Relaxed structures from a DFT study of TaNBr2 adsorbed on N-terminated ε-TaN(10-11)

They can include metastable forms and reference structures, such as a clean host or a free molecule. Learned potentials proposed many of the starting structures, and made any amorphous part.

A slab (Br2N49Ta49), relaxed in rev-vdW-DF2 with the first 56 atoms held:
100
Lattice="10.7408 0 0 0 10.4199 0 0 0 27.5" pbc="T T F"
N 3.712 1.023 6
N 9.083 3.628 6
N 3.712 6.233 6
N 9.083 8.838 6
Ta 5.541 0 6.553
Ta 0.17 2.605 6.553
Ta 5.541 5.21 6.553
Ta 0.17 7.815 6.553
Ta 2.224 0 6.961
N 7.594 0.559 6.961
Ta 7.594 2.605 6.961
N 2.224 3.164 6.961
Ta 2.224 5.21 6.961
N 7.594 5.769 6.961
Ta 7.594 7.815 6.961
N 2.224 8.374 6.961
Ta 9.648 0 7.369
Ta 4.277 2.605 7.369
Ta 9.648 5.21 7.369
Ta 4.277 7.815 7.369
N 0.735 1.023 7.922
N 6.106 3.628 7.922
N 0.735 6.233 7.922
N 6.106 8.838 7.922
N 5.292 1.023 8.447
N 10.662 3.628 8.447
N 5.292 6.233 8.447
N 10.662 8.838 8.447
Ta 7.12 0 9
Ta 1.75 2.605 9
Ta 7.12 5.21 9
Ta 1.75 7.815 9
Ta 3.803 0 9.408
N 9.174 0.559 9.408
Ta 9.174 2.605 9.408
N 3.803 3.164 9.408
Ta 3.803 5.21 9.408
N 9.174 5.769 9.408
Ta 9.174 7.815 9.408
N 3.803 8.374 9.408
Ta 0.486 0 9.816
Ta 5.857 2.605 9.816
Ta 0.486 5.21 9.816
Ta 5.857 7.815 9.816
N 2.315 1.023 10.369
N 7.685 3.628 10.369
N 2.315 6.233 10.369
N 7.685 8.838 10.369
N 6.872 1.023 10.894
N 1.501 3.628 10.894
N 6.872 6.233 10.894
N 1.501 8.838 10.894
Ta 8.7 0 11.447
Ta 3.33 2.605 11.447
Ta 8.7 5.21 11.447
Ta 3.33 7.815 11.447
N 0.019 0.557 11.85
N 5.377 3.157 11.849
N 0.01 5.771 11.843
Ta 5.397 10.396 11.849
Ta 0.025 2.596 11.857
Ta 5.382 5.201 11.86
Ta 0.02 7.811 11.864
N 5.391 8.355 11.864
Ta 2.08 0 12.26
Ta 7.427 2.597 12.263
Ta 2.068 5.195 12.285
Ta 7.455 7.829 12.281
N 3.917 1.013 12.787
N 9.256 3.612 12.784
N 3.887 6.223 12.827
N 9.273 8.851 12.808
N 8.421 1.01 13.334
N 3.049 8.81 13.332
N 3.069 3.605 13.354
N 8.394 6.209 13.359
Ta 10.358 0.03 13.918
Ta 4.976 2.6 13.929
Ta 10.266 5.203 13.867
Ta 5.003 7.814 13.936
Ta 6.837 5.167 14.245
Ta 6.871 0.002 14.271
N 1.66 0.586 14.311
Ta 1.547 2.586 14.277
N 6.996 3.152 14.336
N 1.572 5.778 14.34
Ta 1.506 7.831 14.265
N 7.026 8.42 14.33
Ta 3.733 0.028 14.597
Ta 9.077 2.616 14.593
Ta 3.687 5.202 14.712
Ta 9.132 7.815 14.671
N 5.403 6.176 15.13
N 0.053 8.866 15.116
N 5.374 0.965 15.164
N 0.025 3.581 15.239
N 10.023 6.28 15.722
Ta 0.715 5.116 16.325
Br 3.065 5.811 17.262
Br 10.689 4.346 18.553

A slab (Br2N49Ta49), relaxed in rev-vdW-DF2 with the first 56 atoms held:
100
Lattice="10.7408 0 0 0 10.4199 0 0 0 27.5" pbc="T T F"
N 3.712 1.023 6
N 9.083 3.628 6
N 3.712 6.233 6
N 9.083 8.838 6
Ta 5.541 0 6.553
Ta 0.17 2.605 6.553
Ta 5.541 5.21 6.553
Ta 0.17 7.815 6.553
Ta 2.224 0 6.961
N 7.594 0.559 6.961
Ta 7.594 2.605 6.961
N 2.224 3.164 6.961
Ta 2.224 5.21 6.961
N 7.594 5.769 6.961
Ta 7.594 7.815 6.961
N 2.224 8.374 6.961
Ta 9.648 0 7.369
Ta 4.277 2.605 7.369
Ta 9.648 5.21 7.369
Ta 4.277 7.815 7.369
N 0.735 1.023 7.922
N 6.106 3.628 7.922
N 0.735 6.233 7.922
N 6.106 8.838 7.922
N 5.292 1.023 8.447
N 10.662 3.628 8.447
N 5.292 6.233 8.447
N 10.662 8.838 8.447
Ta 7.12 0 9
Ta 1.75 2.605 9
Ta 7.12 5.21 9
Ta 1.75 7.815 9
Ta 3.803 0 9.408
N 9.174 0.559 9.408
Ta 9.174 2.605 9.408
N 3.803 3.164 9.408
Ta 3.803 5.21 9.408
N 9.174 5.769 9.408
Ta 9.174 7.815 9.408
N 3.803 8.374 9.408
Ta 0.486 0 9.816
Ta 5.857 2.605 9.816
Ta 0.486 5.21 9.816
Ta 5.857 7.815 9.816
N 2.315 1.023 10.369
N 7.685 3.628 10.369
N 2.315 6.233 10.369
N 7.685 8.838 10.369
N 6.872 1.023 10.894
N 1.501 3.628 10.894
N 6.872 6.233 10.894
N 1.501 8.838 10.894
Ta 8.7 0 11.447
Ta 3.33 2.605 11.447
Ta 8.7 5.21 11.447
Ta 3.33 7.815 11.447
Ta 0.027 2.582 11.849
N 5.389 3.162 11.85
N 0.006 5.762 11.849
N 5.38 8.376 11.843
N 0.02 0.541 11.864
Ta 5.396 5.201 11.857
Ta 0.011 7.806 11.86
Ta 5.39 10.416 11.864
Ta 2.085 0.015 12.281
Ta 7.45 2.605 12.26
Ta 2.056 5.202 12.263
Ta 7.438 7.8 12.285
N 3.902 1.036 12.808
N 9.287 3.618 12.787
N 3.885 6.217 12.784
N 9.257 8.828 12.827
N 8.419 0.995 13.332
N 3.05 3.615 13.335
N 8.439 6.21 13.354
N 3.023 8.814 13.359
Ta 10.373 0 13.936
Ta 4.987 2.636 13.918
Ta 10.346 5.206 13.929
Ta 4.895 7.809 13.867
Ta 1.466 7.773 14.245
Ta 6.876 0.017 14.265
N 1.655 0.605 14.329
Ta 1.5 2.608 14.271
N 7.03 3.191 14.311
Ta 6.917 5.191 14.277
N 1.625 5.758 14.337
N 6.942 8.384 14.339
Ta 9.102 2.633 14.597
Ta 3.705 5.221 14.594
Ta 3.761 0 14.671
Ta 9.056 7.808 14.712
N 5.423 1.051 15.116
N 0.032 8.781 15.13
N 0.003 3.57 15.164
N 5.394 6.187 15.239
N 4.652 8.885 15.723
Ta 6.085 7.722 16.324
Br 8.433 8.427 17.261
Br 5.327 6.943 18.552

A slab (Br2N49Ta49), relaxed in rev-vdW-DF2 with the first 56 atoms held:
100
Lattice="10.7408 0 0 0 10.4199 0 0 0 27.5" pbc="T T F"
N 3.712 1.023 6
N 9.083 3.628 6
N 3.712 6.233 6
N 9.083 8.838 6
Ta 5.541 0 6.553
Ta 0.17 2.605 6.553
Ta 5.541 5.21 6.553
Ta 0.17 7.815 6.553
Ta 2.224 0 6.961
N 7.594 0.559 6.961
Ta 7.594 2.605 6.961
N 2.224 3.164 6.961
Ta 2.224 5.21 6.961
N 7.594 5.769 6.961
Ta 7.594 7.815 6.961
N 2.224 8.374 6.961
Ta 9.648 0 7.369
Ta 4.277 2.605 7.369
Ta 9.648 5.21 7.369
Ta 4.277 7.815 7.369
N 0.735 1.023 7.922
N 6.106 3.628 7.922
N 0.735 6.233 7.922
N 6.106 8.838 7.922
N 5.292 1.023 8.447
N 10.662 3.628 8.447
N 5.292 6.233 8.447
N 10.662 8.838 8.447
Ta 7.12 0 9
Ta 1.75 2.605 9
Ta 7.12 5.21 9
Ta 1.75 7.815 9
Ta 3.803 0 9.408
N 9.174 0.559 9.408
Ta 9.174 2.605 9.408
N 3.803 3.164 9.408
Ta 3.803 5.21 9.408
N 9.174 5.769 9.408
Ta 9.174 7.815 9.408
N 3.803 8.374 9.408
Ta 0.486 0 9.816
Ta 5.857 2.605 9.816
Ta 0.486 5.21 9.816
Ta 5.857 7.815 9.816
N 2.315 1.023 10.369
N 7.685 3.628 10.369
N 2.315 6.233 10.369
N 7.685 8.838 10.369
N 6.872 1.023 10.894
N 1.501 3.628 10.894
N 6.872 6.233 10.894
N 1.501 8.838 10.894
Ta 8.7 0 11.447
Ta 3.33 2.605 11.447
Ta 8.7 5.21 11.447
Ta 3.33 7.815 11.447
N 0.007 5.769 11.848
N 0.012 0.556 11.856
Ta 0.018 2.598 11.866
N 5.381 3.16 11.853
Ta 5.384 5.202 11.853
Ta 0.019 7.807 11.858
N 5.387 8.362 11.863
Ta 5.394 10.404 11.851
Ta 7.443 2.603 12.263
Ta 2.054 5.207 12.271
Ta 7.442 7.821 12.274
Ta 2.072 10.418 12.259
N 3.908 1.016 12.785
N 9.278 3.636 12.824
N 3.895 6.232 12.803
N 9.27 8.836 12.798
N 8.404 0.993 13.342
N 3.037 3.598 13.343
N 3.054 8.825 13.323
N 8.394 6.204 13.359
Ta 4.959 2.616 13.926
Ta 10.315 5.236 13.908
Ta 4.983 7.829 13.939
Ta 10.338 10.417 13.925
Ta 6.871 0.005 14.276
N 1.64 0.571 14.309
Ta 1.522 2.567 14.266
N 6.955 3.191 14.253
Ta 6.842 5.18 14.262
N 1.603 5.809 14.315
Ta 1.524 7.831 14.261
N 7.004 8.412 14.333
Ta 3.73 0.039 14.595
Ta 3.713 5.251 14.605
Ta 9.043 2.594 14.655
Ta 9.059 7.831 14.667
N 0.034 8.797 15.132
N 5.372 0.993 15.159
N 5.363 6.174 15.165
N 0.09 3.588 15.304
N 9.568 6.191 15.82
Ta 9.899 4.584 16.709
Br 8.181 2.776 17.252
Br 0.828 4.805 18.514

A slab (Br2N49Ta49), relaxed in rev-vdW-DF2 with the first 56 atoms held:
100
Lattice="10.7408 0 0 0 10.4199 0 0 0 27.5" pbc="T T F"
N 3.712 1.023 6
N 9.083 3.628 6
N 3.712 6.233 6
N 9.083 8.838 6
Ta 5.541 0 6.553
Ta 0.17 2.605 6.553
Ta 5.541 5.21 6.553
Ta 0.17 7.815 6.553
Ta 2.224 0 6.961
N 7.594 0.559 6.961
Ta 7.594 2.605 6.961
N 2.224 3.164 6.961
Ta 2.224 5.21 6.961
N 7.594 5.769 6.961
Ta 7.594 7.815 6.961
N 2.224 8.374 6.961
Ta 9.648 0 7.369
Ta 4.277 2.605 7.369
Ta 9.648 5.21 7.369
Ta 4.277 7.815 7.369
N 0.735 1.023 7.922
N 6.106 3.628 7.922
N 0.735 6.233 7.922
N 6.106 8.838 7.922
N 5.292 1.023 8.447
N 10.662 3.628 8.447
N 5.292 6.233 8.447
N 10.662 8.838 8.447
Ta 7.12 0 9
Ta 1.75 2.605 9
Ta 7.12 5.21 9
Ta 1.75 7.815 9
Ta 3.803 0 9.408
N 9.174 0.559 9.408
Ta 9.174 2.605 9.408
N 3.803 3.164 9.408
Ta 3.803 5.21 9.408
N 9.174 5.769 9.408
Ta 9.174 7.815 9.408
N 3.803 8.374 9.408
Ta 0.486 0 9.816
Ta 5.857 2.605 9.816
Ta 0.486 5.21 9.816
Ta 5.857 7.815 9.816
N 2.315 1.023 10.369
N 7.685 3.628 10.369
N 2.315 6.233 10.369
N 7.685 8.838 10.369
N 6.872 1.023 10.894
N 1.501 3.628 10.894
N 6.872 6.233 10.894
N 1.501 8.838 10.894
Ta 8.7 0 11.447
Ta 3.33 2.605 11.447
Ta 8.7 5.21 11.447
Ta 3.33 7.815 11.447
N 0.021 0.576 11.808
Ta 5.386 5.204 11.848
Ta 0.009 2.605 11.859
N 5.385 3.163 11.858
N 0.011 5.754 11.865
Ta 0.024 7.796 11.862
N 5.383 8.377 11.86
Ta 5.394 10.415 11.852
Ta 7.445 2.615 12.274
Ta 2.06 5.204 12.268
Ta 7.439 7.817 12.268
Ta 2.083 10.411 12.251
N 3.918 1.023 12.795
N 9.249 3.629 12.815
N 3.894 6.232 12.793
N 9.277 8.827 12.8
N 8.433 0.989 13.318
N 3.026 3.599 13.348
N 3.031 8.799 13.344
N 8.417 6.21 13.364
Ta 10.382 10.385 13.849
Ta 4.984 2.624 13.948
Ta 10.343 5.167 13.94
Ta 4.964 7.854 13.931
N 1.653 0.575 14.274
Ta 1.467 2.584 14.277
N 6.973 3.23 14.284
Ta 6.841 5.227 14.26
N 1.614 5.79 14.321
Ta 1.472 7.807 14.291
N 6.975 8.431 14.278
Ta 6.955 0.031 14.428
Ta 3.741 0.042 14.605
Ta 3.713 5.253 14.595
Ta 9.004 2.472 14.718
Ta 9.026 7.844 14.664
N 5.341 1.008 15.18
N 10.696 3.523 15.156
N 5.351 6.205 15.156
N 0.013 8.84 15.243
N 8.183 1.145 16.051
Ta 9.514 10.289 16.458
Br 8.379 8.071 17.25
Br 0.678 0.852 17.69

A slab (Br2N49Ta49), relaxed in rev-vdW-DF2 with the first 56 atoms held:
100
Lattice="10.7408 0 0 0 10.4199 0 0 0 27.5" pbc="T T F"
N 3.712 1.023 6
N 9.083 3.628 6
N 3.712 6.233 6
N 9.083 8.838 6
Ta 5.541 0 6.553
Ta 0.17 2.605 6.553
Ta 5.541 5.21 6.553
Ta 0.17 7.815 6.553
Ta 2.224 0 6.961
N 7.594 0.559 6.961
Ta 7.594 2.605 6.961
N 2.224 3.164 6.961
Ta 2.224 5.21 6.961
N 7.594 5.769 6.961
Ta 7.594 7.815 6.961
N 2.224 8.374 6.961
Ta 9.648 0 7.369
Ta 4.277 2.605 7.369
Ta 9.648 5.21 7.369
Ta 4.277 7.815 7.369
N 0.735 1.023 7.922
N 6.106 3.628 7.922
N 0.735 6.233 7.922
N 6.106 8.838 7.922
N 5.292 1.023 8.447
N 10.662 3.628 8.447
N 5.292 6.233 8.447
N 10.662 8.838 8.447
Ta 7.12 0 9
Ta 1.75 2.605 9
Ta 7.12 5.21 9
Ta 1.75 7.815 9
Ta 3.803 0 9.408
N 9.174 0.559 9.408
Ta 9.174 2.605 9.408
N 3.803 3.164 9.408
Ta 3.803 5.21 9.408
N 9.174 5.769 9.408
Ta 9.174 7.815 9.408
N 3.803 8.374 9.408
Ta 0.486 0 9.816
Ta 5.857 2.605 9.816
Ta 0.486 5.21 9.816
Ta 5.857 7.815 9.816
N 2.315 1.023 10.369
N 7.685 3.628 10.369
N 2.315 6.233 10.369
N 7.685 8.838 10.369
N 6.872 1.023 10.894
N 1.501 3.628 10.894
N 6.872 6.233 10.894
N 1.501 8.838 10.894
Ta 8.7 0 11.447
Ta 3.33 2.605 11.447
Ta 8.7 5.21 11.447
Ta 3.33 7.815 11.447
N 0.01 0.566 11.842
Ta 5.398 5.189 11.848
N 0.015 5.762 11.847
N 5.376 8.363 11.844
Ta 0.025 2.607 11.87
N 5.39 3.149 11.861
Ta 0.028 7.802 11.861
Ta 5.382 10.411 11.862
Ta 7.448 2.618 12.276
Ta 2.073 5.206 12.265
Ta 7.433 7.807 12.262
Ta 2.06 10.412 12.287
N 3.89 1.023 12.804
N 9.267 3.635 12.805
N 3.91 6.223 12.78
N 9.257 8.835 12.779
N 3.056 3.602 13.332
N 8.419 6.218 13.335
N 8.394 1.005 13.358
N 3.056 8.784 13.397
Ta 10.251 0.011 13.868
Ta 5.002 2.61 13.928
Ta 10.343 5.241 13.918
Ta 5 7.801 13.905
Ta 6.848 10.382 14.25
N 1.635 0.601 14.349
Ta 1.518 2.684 14.344
N 7.013 3.2 14.332
Ta 6.874 5.207 14.27
N 1.656 5.772 14.318
Ta 1.494 7.761 14.298
N 7.016 8.372 14.329
Ta 3.743 5.217 14.58
Ta 9.117 7.84 14.583
Ta 9.102 2.621 14.675
Ta 3.746 10.393 14.659
N 10.738 3.683 15.144
N 5.388 0.961 15.159
N 5.377 6.193 15.161
N 0.009 8.832 15.324
N 9.948 1.078 15.748
Ta 0.831 0.11 16.157
Br 2.919 8.804 16.783
Br 2.258 2.075 17.105
